Relaxed structures: Fm-3m Li3Sb(100) on Pa-3 MgTe2(100)

5 cells of Li3Sb(100) on 2 of MgTe2(100), with [031] along [011]; the film is strained by −3.5% and −3.5% in the plane and +4.2% along its normal. The learned potential PET-MAD placed the film on the substrate, for up to three pairs of terminations. DFT then relaxed up to 6 Å on each side of the interface, with the rest of the substrate held and the rest of the film rigid, and the same atoms of each slab alone.

The interface (105 Li, 28 Mg, 35 Sb and 56 Te atoms), relaxed in r2SCAN+rVV10:
224
Lattice="7.0431 7.0431 0 -7.0431 7.0431 0 0 0 61.44" pbc="T T F"
Te -0.823 2.591 6.676
Te -2.69 6.107 6.679
Te 4.353 6.107 6.679
Te -0.823 9.634 6.676
Mg -3.384 3.488 7.752
Mg -0.136 7.017 7.756
Mg 6.907 7.017 7.756
Mg -3.384 10.531 7.752
Te 0.804 4.244 8.205
Te -4.318 7.76 8.206
Te 2.725 7.76 8.206
Te 0.804 11.287 8.205
Te -0.826 0.832 10.344
Te -2.698 4.352 10.34
Te 4.345 4.352 10.34
Te -0.826 7.875 10.344
Mg 0.043 3.551 11.025
Mg -3.567 7.072 11.026
Mg 3.476 7.072 11.026
Mg 0.043 10.594 11.025
Te 2.724 2.724 11.865
Te -6.246 6.246 11.865
Te 0.797 6.246 11.865
Te 2.724 9.767 11.865
Te -0.798 2.724 13.791
Te -2.724 6.246 13.791
Te 4.319 6.246 13.791
Te -0.797 9.767 13.791
Mg 0 0 14.589
Mg -3.521 3.522 14.589
Mg 3.522 3.522 14.589
Mg 0 7.043 14.589
Te 0.797 4.319 15.386
Te -4.319 7.841 15.386
Te 2.724 7.841 15.386
Te 0.797 11.362 15.386
Te -0.797 0.798 17.313
Te -2.724 4.319 17.313
Te 4.319 4.319 17.313
Te -0.797 7.841 17.313
Mg 0 3.522 18.11
Mg -3.521 7.043 18.11
Mg 3.521 7.043 18.11
Mg 0 10.565 18.11
Te 2.724 2.724 18.908
Te -6.246 6.246 18.908
Te 0.797 6.246 18.908
Te 2.724 9.767 18.908
Te -0.798 2.724 20.834
Te -2.724 6.246 20.834
Te 4.319 6.246 20.834
Te -0.797 9.767 20.834
Mg 0 0 21.632
Mg -3.521 3.522 21.632
Mg 3.522 3.522 21.632
Mg 0 7.043 21.632
Te 0.797 4.319 22.43
Te -4.319 7.841 22.43
Te 2.724 7.841 22.43
Te 0.797 11.362 22.43
Te -0.797 0.798 24.356
Te -2.724 4.319 24.356
Te 4.319 4.319 24.356
Te -0.797 7.841 24.356
Mg 3.514 6.982 25.116
Mg -3.453 7.017 25.216
Mg -0.035 10.546 25.151
Mg -0.068 3.518 25.327
Te -4.367 9.71 25.837
Te 0.824 13.256 25.844
Te 2.707 9.746 25.895
Te 0.846 6.319 25.981
Te -2.647 6.655 27.944
Mg 6.274 7.124 27.953
Te -0.543 2.808 28.159
Mg -3.144 3.904 28.157
Te 3.728 5.924 28.244
Te -0.471 9.943 28.174
Mg -3.233 10.14 28.366
Mg 1.317 7.461 28.607
Te 0.723 12.274 29.346
Te 2.799 9.322 30.192
Li 0.939 3.583 30.413
Te -4.191 8.473 30.495
Li -3.008 6.02 30.608
Te -0.19 6.189 30.68
Li 4.285 7.166 30.673
Li 0.024 9.043 30.875
Li 1.567 11.283 31.686
Li -2.101 3.09 31.773
Li -6.266 7.075 32.186
Li -2.201 7.978 32.634
Li 2.522 9 32.934
Li 3.808 4.976 32.964
Sb 2.247 2.466 33.11
Sb -0.626 10.46 33.135
Sb -3.404 5.134 33.195
Sb 1.037 6.616 33.184
Sb 5.212 7.695 33.17
Li 0.187 1.528 34.713
Li -2.536 2.942 34.722
Li -1.208 5.729 34.676
Li -4.15 7.203 34.748
Li 1.512 11.384 34.69
Li 1.453 4.401 34.776
Li -2.633 9.883 34.831
Li -1.093 12.704 34.767
Li 3.157 7.111 34.862
Li 0.085 8.522 34.868
Li -3.384 5.06 36.321
Li 5.215 7.835 36.418
Li -0.515 10.615 36.445
Sb 3.672 4.977 36.52
Sb 2.282 9.207 36.509
Sb -0.514 3.602 36.563
Sb -6.163 6.429 36.589
Li 0.842 6.44 36.587
Sb -1.967 7.809 36.593
Li -4.791 9.249 36.623
Li 0.168 1.481 38.254
Li -2.65 2.889 38.254
Li 1.576 4.298 38.254
Li -1.241 5.707 38.254
Li -4.058 7.115 38.254
Li 2.985 7.115 38.254
Li 0.168 8.524 38.254
Li -2.65 9.933 38.254
Li 1.576 11.341 38.254
Li -1.241 12.75 38.254
Li -0.537 3.594 39.953
Sb -3.354 5.003 39.953
Li 3.689 5.003 39.953
Li -6.171 6.411 39.953
Sb 0.872 6.411 39.953
Li -1.945 7.82 39.953
Sb 5.098 7.82 39.953
Sb -4.763 9.228 39.953
Li 2.28 9.228 39.953
Sb -0.537 10.637 39.953
Li 0.168 1.481 41.653
Li -2.65 2.889 41.653
Li 1.576 4.298 41.653
Li -1.241 5.707 41.653
Li -4.058 7.115 41.653
Li 2.985 7.115 41.653
Li 0.168 8.524 41.653
Li -2.65 9.933 41.653
Li 1.576 11.341 41.653
Li -1.241 12.75 41.653
Sb -0.537 3.594 43.352
Li -3.354 5.003 43.352
Sb 3.689 5.003 43.352
Sb -6.171 6.411 43.352
Li 0.872 6.411 43.352
Sb -1.945 7.82 43.352
Li 5.098 7.82 43.352
Li -4.763 9.228 43.352
Sb 2.28 9.228 43.352
Li -0.537 10.637 43.352
Li 0.168 1.481 45.052
Li -2.65 2.889 45.052
Li 1.576 4.298 45.052
Li -1.241 5.707 45.052
Li -4.058 7.115 45.052
Li 2.985 7.115 45.052
Li 0.168 8.524 45.052
Li -2.65 9.933 45.052
Li 1.576 11.341 45.052
Li -1.241 12.75 45.052
Li -0.537 3.594 46.751
Sb -3.354 5.003 46.751
Li 3.689 5.003 46.751
Li -6.171 6.411 46.751
Sb 0.872 6.411 46.751
Li -1.945 7.82 46.751
Sb 5.098 7.82 46.751
Sb -4.763 9.228 46.751
Li 2.28 9.228 46.751
Sb -0.537 10.637 46.751
Li 0.168 1.481 48.45
Li -2.65 2.889 48.45
Li 1.576 4.298 48.45
Li -1.241 5.707 48.45
Li -4.058 7.115 48.45
Li 2.985 7.115 48.45
Li 0.168 8.524 48.45
Li -2.65 9.933 48.45
Li 1.576 11.341 48.45
Li -1.241 12.75 48.45
Sb -0.536 3.592 50.101
Li -3.356 5.006 50.112
Sb 3.69 5.001 50.101
Sb -6.171 6.409 50.101
Li 0.87 6.415 50.112
Sb -1.945 7.818 50.101
Li 5.095 7.823 50.112
Li -4.765 9.232 50.112
Sb 2.281 9.227 50.101
Li -0.539 10.64 50.112
Li 0.169 1.483 51.764
Li -2.65 2.892 51.782
Li 1.576 4.3 51.782
Li -1.239 5.709 51.764
Li -4.059 7.117 51.782
Li 2.987 7.117 51.764
Li 0.167 8.526 51.782
Li -2.648 9.935 51.764
Li 1.578 11.343 51.764
Li -1.241 12.752 51.782
Li -0.538 3.591 53.224
Li 3.688 5 53.224
Li -6.172 6.408 53.224
Li -1.946 7.817 53.224
Li 2.279 9.225 53.224
Sb -3.351 5.006 53.502
Sb 0.874 6.415 53.502
Sb 5.1 7.823 53.502
Sb -4.76 9.232 53.502
Sb -0.534 10.641 53.502
Li 0.173 1.479 54.94
Li -1.236 5.705 54.94
Li 2.99 7.114 54.94
Li -2.644 9.931 54.94
Li 1.581 11.339 54.94

The strained slab of Fm-3m Li3Sb(100) alone (105 Li and 35 Sb atoms), relaxed in r2SCAN+rVV10:
140
Lattice="7.0431 7.0431 0 -7.0431 7.0431 0 0 0 38.4" pbc="T T F"
Li 2.971 7.235 7.541
Li -0.062 8.849 7.53
Li 0.377 1.347 7.605
Li -3.699 7.029 7.574
Li 1.26 4.347 7.753
Li -2.213 3.082 7.936
Li 4.324 4.672 8.564
Sb -4.479 9.322 8.725
Sb 0.772 6.675 8.832
Sb 5.241 7.582 8.768
Li 0.729 12.77 8.809
Sb -3.555 4.953 9.117
Li 2.064 9.52 9.352
Sb -0.524 10.541 9.434
Li -1.855 8.005 9.477
Li 0.212 1.536 10.54
Li -1.195 5.539 10.506
Li 1.611 4.331 10.589
Li 3.033 7.061 10.603
Li -2.558 2.834 10.718
Li -4.192 7.134 10.68
Li -1.255 12.768 10.839
Li 0.23 8.447 10.945
Li -2.753 10 10.882
Li 1.552 11.404 11.018
Sb -0.492 3.594 12.417
Li -3.25 5.042 12.371
Sb -1.983 7.773 12.434
Li -0.601 10.604 12.424
Sb 3.637 5.035 12.481
Li 0.886 6.333 12.537
Sb -6.203 6.496 12.499
Sb 2.355 9.186 12.463
Li 5.122 7.834 12.569
Li -4.84 9.226 12.584
Li 0.164 1.483 14.154
Li -2.654 2.892 14.154
Li 1.572 4.3 14.154
Li -1.245 5.709 14.154
Li -4.062 7.118 14.154
Li 2.981 7.118 14.154
Li 0.164 8.526 14.154
Li -2.654 9.935 14.154
Li 1.572 11.344 14.154
Li -1.245 12.752 14.154
Li -0.541 3.596 15.853
Sb -3.358 5.005 15.853
Li 3.685 5.005 15.853
Li -6.175 6.413 15.853
Sb 0.868 6.413 15.853
Li -1.949 7.822 15.853
Sb 5.094 7.822 15.853
Sb -4.767 9.231 15.853
Li 2.277 9.231 15.853
Sb -0.541 10.639 15.853
Li 0.164 1.483 17.552
Li -2.654 2.892 17.552
Li 1.572 4.3 17.552
Li -1.245 5.709 17.552
Li -4.062 7.118 17.552
Li 2.981 7.118 17.552
Li 0.164 8.526 17.552
Li -2.654 9.935 17.552
Li 1.572 11.344 17.552
Li -1.245 12.752 17.552
Sb -0.541 3.596 19.252
Li -3.358 5.005 19.252
Sb 3.685 5.005 19.252
Sb -6.175 6.413 19.252
Li 0.868 6.413 19.252
Sb -1.949 7.822 19.252
Li 5.094 7.822 19.252
Li -4.767 9.231 19.252
Sb 2.277 9.231 19.252
Li -0.541 10.639 19.252
Li 0.164 1.483 20.951
Li -2.654 2.892 20.951
Li 1.572 4.3 20.951
Li -1.245 5.709 20.951
Li -4.062 7.118 20.951
Li 2.981 7.118 20.951
Li 0.164 8.526 20.951
Li -2.654 9.935 20.951
Li 1.572 11.344 20.951
Li -1.245 12.752 20.951
Li -0.541 3.596 22.651
Sb -3.358 5.005 22.651
Li 3.685 5.005 22.651
Li -6.175 6.413 22.651
Sb 0.868 6.413 22.651
Li -1.949 7.822 22.651
Sb 5.094 7.822 22.651
Sb -4.767 9.231 22.651
Li 2.277 9.231 22.651
Sb -0.541 10.639 22.651
Li 0.164 1.483 24.35
Li -2.654 2.892 24.35
Li 1.572 4.3 24.35
Li -1.245 5.709 24.35
Li -4.062 7.118 24.35
Li 2.981 7.118 24.35
Li 0.164 8.526 24.35
Li -2.654 9.935 24.35
Li 1.572 11.344 24.35
Li -1.245 12.752 24.35
Sb -0.54 3.594 26.001
Li -3.36 5.008 26.012
Sb 3.686 5.003 26.001
Sb -6.175 6.412 26.001
Li 0.866 6.417 26.012
Sb -1.949 7.82 26.001
Li 5.091 7.825 26.012
Li -4.769 9.234 26.012
Sb 2.277 9.229 26.001
Li -0.543 10.643 26.012
Li 0.165 1.485 27.664
Li -2.654 2.894 27.682
Li 1.572 4.303 27.682
Li -1.243 5.711 27.664
Li -4.062 7.12 27.682
Li 2.983 7.12 27.664
Li 0.163 8.528 27.682
Li -2.652 9.937 27.664
Li 1.574 11.345 27.664
Li -1.245 12.754 27.682
Li -0.542 3.593 29.124
Li 3.684 5.002 29.124
Li -6.176 6.41 29.124
Li -1.95 7.819 29.124
Li 2.275 9.228 29.124
Sb -3.355 5.008 29.402
Sb 0.871 6.417 29.402
Sb 5.096 7.826 29.402
Sb -4.764 9.234 29.402
Sb -0.538 10.643 29.402
Li 0.169 1.482 30.84
Li -1.24 5.707 30.84
Li 2.986 7.116 30.84
Li -2.648 9.933 30.84
Li 1.578 11.342 30.84
